Relaxed structures from a DFT study of the aqueous cleavage of the Si-O bond of Si(OSiH3)2F-OSiH3 (a cluster model of SiO2) by HF with H3PO4; 3 further explicit waters, its parts already together

They can include metastable forms and fragments. Learned potentials proposed many of the starting structures.

The reactants' complex (2 F, 19 H, 10 O, 1 P and 4 Si atoms, singlet), relaxed in B3LYP-D4 in a continuum of water:
36
pbc="F F F"
F -0.833 -1.969 3.098
Si -0.383 -1.137 1.796
O -0.482 -2.112 0.541
Si -0.92 -3.313 -0.497
O 1.159 -0.701 2.031
Si 2.091 0.637 2.391
O -1.349 0.134 1.678
Si -2.48 1.246 2.13
F 0.155 3.288 -3.262
O 0.115 -0.738 -2.229
P 1.268 0.277 -1.921
O 1.479 1.273 -3.024
O 2.555 -0.561 -1.72
O 0.955 0.963 -0.542
O 2.709 -2.288 0.162
O -1.067 2.619 -0.886
O -2.229 0.252 -1.802
H -1.995 -2.824 -1.387
H 0.26 -3.727 -1.283
H -1.419 -4.46 0.299
H 2.577 0.475 3.78
H 1.273 1.863 2.287
H 3.236 0.664 1.46
H -1.86 2.589 2.091
H -3.61 1.178 1.177
H -2.949 0.94 3.501
H 0.192 1.62 -0.562
H -0.832 -0.384 -2.07
H 0.716 2.448 -3.176
H 2.592 -1.26 -0.967
H 3.629 -2.369 0.459
H 2.229 -1.894 0.916
H -1.288 3.316 -0.25
H -2.007 1.12 -1.398
H -0.775 3.074 -1.705
H -2.712 -0.237 -1.117

The products' complex (2 F, 19 H, 10 O, 1 P and 4 Si atoms, singlet), relaxed in B3LYP-D4 in a continuum of water:
36
pbc="F F F"
F -0.334 -1.848 3.043
Si -0.875 -0.417 2.598
O -2.025 -0.585 1.48
Si -3.307 -1.596 1.075
O 0.29 0.534 2.126
Si 1.4 1.714 1.793
O 0.618 -1.88 0.103
Si 1.989 -2.545 0.748
F -1.544 0.169 3.925
O -0.693 2.163 -2.611
P -0.764 0.929 -1.675
O 0.552 0.431 -1.166
O -1.706 1.414 -0.492
O -1.553 -0.131 -2.506
O -1.06 -2.576 -1.92
O 1.15 3.837 -2.119
O 2.855 1.76 -1.841
H -2.781 -2.963 0.877
H -3.874 -1.051 -0.173
H -4.292 -1.566 2.177
H 0.775 2.742 0.937
H 2.558 1.091 1.124
H 1.818 2.312 3.081
H 2.53 -1.706 1.845
H 1.604 -3.875 1.271
H 3.042 -2.701 -0.288
H -1.389 -1.119 -2.264
H 1.896 3.198 -1.964
H 0.657 -0.982 -0.329
H -1.835 0.751 0.222
H -1.824 -3.108 -1.65
H -0.478 -2.506 -1.124
H 0.025 2.879 -2.387
H 1.009 4.283 -1.269
H 2.096 1.195 -1.559
H 3.469 1.753 -1.091

An intermediate (2 F, 19 H, 10 O, 1 P and 4 Si atoms, singlet), relaxed in B3LYP-D4 in a continuum of water:
36
pbc="F F F"
F -2.786 -1.544 -0.335
Si -1.383 -0.777 -0.916
O -0.393 -1.79 -0.015
Si 0.485 -3.16 -0.337
O -1.759 -1.189 -2.469
Si -1.091 -0.945 -3.959
O -1.824 0.659 -0.198
Si -3.197 1.069 0.647
F 0.067 0.056 -1.52
O 1.13 -0.268 4.41
P 0.888 -0.038 2.867
O -0.338 -0.961 2.512
O 2.077 -0.347 2.018
O 0.439 1.444 2.868
O 0.032 2.549 0.654
O 2.596 2.827 -0.481
O 2.358 0.245 -0.417
H 1.129 -3.565 0.931
H -0.417 -4.232 -0.823
H 1.509 -2.875 -1.369
H -1.982 -1.612 -4.937
H -1.009 0.499 -4.283
H 0.259 -1.552 -4.043
H -3.042 2.5 0.995
H -3.322 0.277 1.891
H -4.406 0.899 -0.191
H 1.461 0.126 -0.856
H 1.412 -1.168 4.653
H -0.356 -1.299 1.571
H -0.492 1.894 0.14
H 0.879 2.682 0.177
H 0.287 1.904 1.934
H 3.25 3.236 0.109
H 2.745 3.223 -1.355
H 2.552 1.239 -0.456
H 2.24 -0.004 0.583

An intermediate (2 F, 19 H, 10 O, 1 P and 4 Si atoms, singlet), relaxed in B3LYP-D4 in a continuum of water:
36
pbc="F F F"
F -0.615 -0.687 1.701
Si 0.193 0.638 1.225
O 0.447 1.888 2.256
Si 1.638 2.471 3.245
O 0.567 0.743 -0.358
Si 0.243 1.596 -1.73
O -1.497 1.425 0.923
Si -2.046 2.869 1.616
F 1.674 -0.109 1.62
O -1.372 -4.11 -2.259
P -0.977 -2.867 -1.348
O -0.35 -1.759 -2.248
O 0.124 -3.423 -0.387
O -2.221 -2.405 -0.685
O -3.107 0.07 -0.389
O 2.174 -1.75 -2.615
O 2.362 -2.202 0.076
H 1.909 1.515 4.343
H 1.136 3.747 3.802
H 2.877 2.712 2.47
H 1.234 1.19 -2.75
H 0.381 3.047 -1.45
H -1.126 1.326 -2.223
H -2.138 2.746 3.084
H -1.17 3.985 1.212
H -3.397 3.047 1.038
H -2.193 0.842 0.359
H -0.626 -4.547 -2.707
H 0.663 -1.772 -2.433
H 0.976 -2.9 -0.201
H -2.754 -0.856 -0.519
H -3.173 0.45 -1.28
H 2.466 -0.87 -2.899
H 2.458 -1.835 -1.675
H 3.012 -2.777 0.508
H 2.223 -1.437 0.678
